Relaxed surfaces of HfNbGe (Pnma)

Miller indices refer to the conventional cell with roughly a = 7.0 Å, b = 3.6 Å, c = 8.4 Å. A slab's termination, or an adsorbate's site, needn't be the most stable one. Unless it was free, the lattice is the bulk crystal's, which may come from another functional.

A (210) slab (20 Ge, 20 Hf and 20 Nb atoms), relaxed in r2SCAN:
60
Lattice="8.554 0 0 0 10.1092 0 0 0 26.3492" pbc="T T F"
Ge 1.105 0.464 7.42
Ge 3.172 5.518 7.42
Hf 2.744 2.795 7.955
Hf 1.533 7.85 7.955
Nb 0.54 4.955 8.12
Nb 3.737 10.009 8.12
Nb 8.137 2.585 8.211
Nb 4.693 7.64 8.211
Ge 5.519 1.885 8.519
Ge 7.312 6.94 8.519
Hf 5.616 4.668 8.605
Hf 7.215 9.723 8.605
Ge 1.207 3.173 10.146
Ge 3.07 8.228 10.146
Hf 1.432 0.4 10.259
Hf 2.845 5.454 10.259
Nb 4.798 0.023 10.635
Nb 3.8 2.596 10.615
Nb 8.033 5.078 10.635
Nb 0.477 7.65 10.615
Hf 7.128 2.212 11.018
Hf 5.703 7.267 11.018
Ge 5.476 4.506 11.283
Ge 7.355 9.56 11.283
Ge 3.084 0.731 12.547
Ge 1.193 5.786 12.547
Hf 1.416 3.018 12.846
Hf 2.861 8.073 12.846
Nb 0.512 0.156 13.147
Nb 3.765 5.21 13.147
Nb 4.789 2.631 13.202
Nb 8.042 7.686 13.202
Hf 7.138 4.824 13.503
Hf 5.693 9.878 13.503
Ge 7.361 2.056 13.802
Ge 5.47 7.11 13.802
Ge 3.078 3.336 15.066
Ge 1.199 8.391 15.066
Hf 2.851 0.575 15.331
Hf 1.426 5.629 15.331
Nb 8.077 0.191 15.734
Nb 0.521 2.764 15.714
Nb 4.754 5.246 15.734
Nb 3.756 7.819 15.714
Hf 5.709 2.387 16.09
Hf 7.122 7.442 16.09
Ge 7.347 4.668 16.203
Ge 5.484 9.723 16.203
Hf 2.938 3.173 17.745
Hf 1.339 8.228 17.745
Ge 1.242 0.902 17.83
Ge 3.035 5.957 17.83
Nb 3.86 0.202 18.138
Nb 0.416 5.256 18.138
Nb 8.014 2.887 18.229
Nb 4.817 7.942 18.229
Hf 5.81 5.046 18.394
Hf 7.021 10.101 18.394
Ge 5.382 2.324 18.929
Ge 7.449 7.378 18.929

A (101) slab (8 Ge, 8 Hf and 8 Nb atoms), relaxed in r2SCAN:
24
Lattice="3.6349 0 0 0 11.0688 0 0 0 24.7076" pbc="T T F"
Ge 0.909 8.652 7.452
Hf 2.726 10.629 7.818
Hf 0.909 5.741 8.26
Nb 2.726 3.265 8.541
Ge 0.909 1.292 8.942
Nb 2.726 7.834 9.244
Nb 0.909 9.818 10.079
Ge 2.726 5.354 10.317
Nb 0.909 3.486 10.59
Hf 2.726 0.875 11.181
Hf 0.909 6.838 11.73
Ge 2.726 8.999 11.803
Ge 0.909 2.07 12.905
Hf 2.726 4.231 12.977
Hf 0.909 10.194 13.526
Nb 2.726 7.583 14.117
Ge 0.909 5.715 14.39
Nb 2.726 1.251 14.628
Nb 0.909 3.235 15.464
Ge 2.726 9.777 15.765
Nb 0.909 7.804 16.167
Hf 2.726 5.328 16.447
Hf 0.909 0.44 16.889
Ge 2.726 2.416 17.255

A (001) slab (8 Ge, 8 Hf and 8 Nb atoms), relaxed in r2SCAN:
24
Lattice="3.6349 0 0 0 7.0248 0 0 0 30.6389" pbc="T T F"
Ge 0.909 1.718 7.705
Hf 2.726 6.752 7.776
Nb 0.909 4.45 8.356
Nb 2.726 2.612 9.365
Ge 2.726 5.253 10.125
Hf 0.909 0.309 10.356
Hf 0.909 3.847 11.749
Ge 2.726 1.774 11.96
Nb 2.726 6.103 12.689
Nb 0.909 0.915 13.681
Ge 0.909 5.253 14.394
Hf 2.726 3.163 14.59
Hf 2.726 6.675 16.049
Ge 0.909 1.741 16.245
Nb 0.909 4.428 16.958
Nb 2.726 2.591 17.95
Ge 2.726 5.286 18.678
Hf 0.909 0.335 18.89
Hf 0.909 3.821 20.283
Ge 2.726 1.741 20.514
Nb 2.726 6.124 21.274
Nb 0.909 0.938 22.283
Hf 2.726 3.239 22.863
Ge 0.909 5.231 22.934

A (102) slab (12 Ge, 12 Hf and 12 Nb atoms), relaxed in r2SCAN with the first 14 atoms held:
36
Lattice="3.6349 0 0 0 16.4487 0 0 0 25.4784" pbc="T T F"
Nb 0.909 13.194 10.672
Hf 0.909 4.013 11.153
Nb 2.726 6.412 11.55
Nb 0.909 8.485 11.653
Hf 2.726 10.884 12.049
Nb 2.726 1.702 12.53
Hf 2.726 14.648 12.621
Ge 2.726 4.368 13.307
Ge 0.909 12.572 13.294
Ge 0.909 0.081 13.549
Ge 2.726 8.325 13.561
Hf 0.909 6.249 14.234
Nb 0.909 2.746 14.325
Hf 0.909 10.013 14.806
Hf 0.909 14.571 7.754
Nb 2.726 0.435 7.941
Nb 0.909 2.446 7.999
Hf 2.726 4.699 8.578
Nb 2.726 12.331 8.8
Hf 2.726 8.645 9.31
Ge 0.909 6.55 9.554
Ge 0.909 10.602 9.822
Ge 2.726 14.88 9.774
Ge 2.726 2.274 9.925
Hf 0.909 0.267 10.61
Nb 2.726 12.374 15.171
Nb 0.909 14.517 15.356
Hf 2.726 0.499 15.732
Hf 2.726 4.204 16.23
Nb 2.726 7.688 16.198
Ge 0.909 2.149 16.928
Ge 2.726 10.333 16.996
Ge 0.909 6.033 17.19
Ge 2.726 14.301 17.278
Hf 0.909 12.32 17.562
Nb 0.909 8.653 17.942

A (112) slab (16 Ge, 16 Hf and 16 Nb atoms), relaxed in r2SCAN:
48
Lattice="7.9095 0 0 3.3408 10.7172 0 0 0 24.2064" pbc="T T F"
Ge 4.306 1.958 7.408
Nb 5.989 3.88 7.652
Ge 11.026 10.202 7.651
Hf 1.744 1.367 8.103
Nb 2.878 7.618 8.275
Nb 5.362 8.857 8.288
Hf 7.971 6.702 8.403
Hf 8.247 9.97 8.417
Ge 5.248 6.241 8.553
Ge 8.422 3.872 8.708
Hf 3.19 4.395 8.741
Nb 6.756 1.699 8.932
Nb 4.353 2.129 10.128
Ge 6.141 10.675 10.108
Ge 9.309 8.287 10.324
Hf 3.469 10.15 10.512
Hf 6.348 4.61 10.666
Nb 9.173 5.682 10.789
Nb 3.774 6.961 10.765
Hf 6.588 8.032 10.911
Hf 1.517 2.504 11.088
Ge 3.662 4.411 11.418
Ge 6.753 1.966 11.545
Nb 8.521 10.56 11.476
Nb 2.729 0.158 12.731
Ge 4.498 8.751 12.661
Ge 7.588 6.307 12.789
Hf 9.733 8.213 13.118
Hf 4.662 2.685 13.295
Nb 7.477 3.756 13.441
Nb 2.078 5.035 13.417
Hf 4.902 6.107 13.541
Hf 7.781 0.567 13.695
Ge 1.941 2.43 13.882
Ge 5.109 0.042 14.099
Nb 6.897 8.588 14.079
Nb 4.494 9.019 15.274
Hf 8.061 6.322 15.465
Ge 2.828 6.845 15.499
Ge 6.002 4.476 15.654
Hf 3.003 0.747 15.79
Hf 3.28 4.016 15.804
Nb 5.889 1.861 15.918
Nb 8.372 3.1 15.931
Hf 9.507 9.35 16.103
Ge 0.224 0.515 16.555
Nb 5.261 6.838 16.554
Ge 6.944 8.759 16.798

A (103) slab (16 Ge, 16 Hf and 16 Nb atoms), relaxed in r2SCAN:
48
Lattice="3.6349 0 0 0 22.7442 0 0 0 24.6226" pbc="T T F"
Ge 2.726 1.203 7.529
Nb 2.726 17.352 7.591
Ge 2.726 20.061 7.981
Nb 0.909 7.434 8.217
Nb 2.726 5.47 8.407
Hf 0.909 2.989 8.521
Hf 2.726 9.757 8.453
Hf 2.726 13.84 8.547
Hf 0.909 22.027 8.56
Ge 0.909 15.859 8.785
Ge 0.909 11.762 9.072
Nb 0.909 18.574 9.183
Ge 2.726 7.545 10.145
Nb 2.726 0.985 10.215
Ge 2.726 3.744 10.509
Nb 0.909 14.027 10.818
Hf 2.726 16.505 10.879
Hf 2.726 20.337 10.93
Hf 0.909 5.683 11.144
Hf 0.909 9.442 11.068
Nb 2.726 11.867 11.061
Ge 0.909 22.317 11.497
Nb 0.909 2.332 11.797
Ge 0.909 18.369 11.885
Ge 2.726 14.101 12.737
Nb 2.726 7.394 12.825
Ge 2.726 10.153 13.126
Hf 2.726 4.043 13.479
Hf 2.726 0.284 13.554
Nb 0.909 20.604 13.561
Hf 0.909 12.133 13.692
Hf 0.909 15.966 13.743
Nb 2.726 18.443 13.805
Ge 0.909 5.982 14.113
Nb 0.909 8.741 14.407
Ge 0.909 2.182 14.477
Nb 2.726 13.896 15.44
Ge 2.726 20.708 15.551
Ge 2.726 16.611 15.838
Hf 2.726 6.737 16.102
Hf 2.726 10.443 16.063
Hf 0.909 18.63 16.075
Nb 0.909 4.256 16.215
Hf 0.909 22.713 16.17
Nb 2.726 2.292 16.406
Ge 0.909 12.41 16.642
Nb 0.909 15.118 17.031
Ge 0.909 8.523 17.093

A (210) slab (16 Ge, 16 Hf and 16 Nb atoms), relaxed in r2SCAN:
48
Lattice="8.554 0 0 0 10.1092 0 0 0 23.8234" pbc="T T F"
Ge 3.166 2.908 7.425
Ge 1.111 7.963 7.425
Hf 2.734 0.188 7.95
Hf 1.543 5.243 7.95
Nb 0.543 2.349 8.136
Nb 3.734 7.404 8.136
Nb 4.697 5.026 8.202
Nb 8.134 10.08 8.202
Ge 7.318 4.322 8.502
Ge 5.512 9.376 8.502
Hf 5.605 2.049 8.618
Hf 7.226 7.103 8.618
Ge 1.202 0.553 10.154
Ge 3.075 5.607 10.154
Hf 2.855 2.834 10.269
Hf 1.422 7.889 10.269
Nb 8.017 2.457 10.639
Nb 0.474 5.027 10.604
Nb 4.814 7.512 10.639
Nb 3.803 10.082 10.604
Hf 5.719 4.657 10.957
Hf 7.112 9.712 10.957
Ge 5.462 1.886 11.306
Ge 7.369 6.941 11.306
Ge 1.185 3.168 12.517
Ge 3.092 8.223 12.517
Hf 1.442 0.398 12.866
Hf 2.835 5.452 12.866
Nb 4.751 0.027 13.219
Nb 3.74 2.597 13.184
Nb 8.08 5.082 13.219
Nb 0.537 7.652 13.184
Hf 7.132 2.22 13.555
Hf 5.699 7.275 13.555
Ge 5.479 4.502 13.669
Ge 7.352 9.556 13.669
Hf 1.328 3.006 15.205
Hf 2.949 8.061 15.205
Ge 3.042 0.733 15.322
Ge 1.235 5.787 15.322
Nb 0.42 0.029 15.622
Nb 3.857 5.084 15.622
Nb 4.82 2.706 15.688
Nb 8.011 7.76 15.688
Hf 7.011 4.866 15.873
Hf 5.82 9.921 15.873
Ge 7.443 2.147 16.399
Ge 5.388 7.201 16.399

A (210) slab with F added as an adsorbate (1 F, 16 Ge, 16 Hf and 16 Nb atoms), relaxed in r2SCAN with the first 24 atoms held:
49
Lattice="8.554 0 0 0 10.1092 0 0 0 23.8234" pbc="T T F"
Ge 3.166 2.908 6.175
Ge 1.111 7.963 6.175
Hf 2.734 0.188 6.7
Hf 1.543 5.243 6.7
Nb 0.543 2.349 6.886
Nb 3.734 7.404 6.886
Nb 4.697 5.026 6.952
Nb 8.134 10.08 6.952
Ge 7.318 4.322 7.252
Ge 5.512 9.376 7.252
Hf 5.605 2.049 7.368
Hf 7.226 7.103 7.368
Ge 1.202 0.553 8.904
Ge 3.075 5.607 8.904
Hf 2.855 2.834 9.019
Hf 1.422 7.889 9.019
Nb 8.017 2.457 9.389
Nb 0.474 5.027 9.354
Nb 4.814 7.512 9.389
Nb 3.803 10.082 9.354
Hf 5.719 4.657 9.707
Hf 7.112 9.712 9.707
Ge 5.462 1.886 10.056
Ge 7.369 6.941 10.056
Ge 1.184 3.168 11.292
Ge 3.091 8.225 11.256
Hf 1.443 0.401 11.608
Hf 2.832 5.456 11.619
Nb 0.534 7.651 11.926
Nb 4.763 0.024 11.972
Nb 3.742 2.588 11.955
Nb 8.068 5.075 11.96
Hf 7.135 2.207 12.285
Hf 5.695 7.272 12.306
Ge 5.464 4.494 12.443
Ge 7.363 9.554 12.416
Hf 2.958 8.049 13.937
Ge 3.064 0.671 14.032
Hf 1.388 3.006 14.017
Ge 1.223 5.826 13.994
Nb 0.442 0.013 14.363
Nb 3.869 5.154 14.398
Nb 8.005 7.753 14.438
Nb 4.82 2.656 14.472
Hf 6.99 4.837 14.615
Hf 5.842 9.899 14.619
Ge 7.442 2.12 15.103
Ge 5.384 7.196 15.154
F 2.949 3.486 15.522

A (210) slab with F added as an adsorbate (1 F, 16 Ge, 16 Hf and 16 Nb atoms), relaxed in r2SCAN with the first 24 atoms held:
49
Lattice="8.554 0 0 0 10.1092 0 0 0 23.8234" pbc="T T F"
Ge 3.166 2.908 6.175
Ge 1.111 7.963 6.175
Hf 2.734 0.188 6.7
Hf 1.543 5.243 6.7
Nb 0.543 2.349 6.886
Nb 3.734 7.404 6.886
Nb 4.697 5.026 6.952
Nb 8.134 10.08 6.952
Ge 7.318 4.322 7.252
Ge 5.512 9.376 7.252
Hf 5.605 2.049 7.368
Hf 7.226 7.103 7.368
Ge 1.202 0.553 8.904
Ge 3.075 5.607 8.904
Hf 2.855 2.834 9.019
Hf 1.422 7.889 9.019
Nb 8.017 2.457 9.389
Nb 0.474 5.027 9.354
Nb 4.814 7.512 9.389
Nb 3.803 10.082 9.354
Hf 5.719 4.657 9.707
Hf 7.112 9.712 9.707
Ge 5.462 1.886 10.056
Ge 7.369 6.941 10.056
Ge 1.185 3.174 11.267
Ge 3.092 8.226 11.261
Hf 1.444 0.398 11.608
Hf 2.84 5.461 11.618
Nb 3.738 2.591 11.931
Nb 0.534 7.646 11.923
Nb 4.762 0.029 11.961
Nb 8.072 5.075 11.98
Hf 7.13 2.214 12.302
Hf 5.691 7.264 12.308
Ge 7.359 9.545 12.422
Ge 5.463 4.499 12.456
Hf 2.947 8.038 13.941
Hf 1.361 2.998 13.956
Ge 1.256 5.784 14.05
Ge 3.066 0.706 14.054
Nb 0.463 0.004 14.353
Nb 4.832 2.624 14.408
Nb 3.834 5.124 14.428
Nb 8.02 7.719 14.423
Hf 5.821 9.933 14.617
Hf 7.007 4.82 14.66
Ge 7.507 2.051 15.127
Ge 5.399 7.293 15.138
F 5.259 4.234 15.868
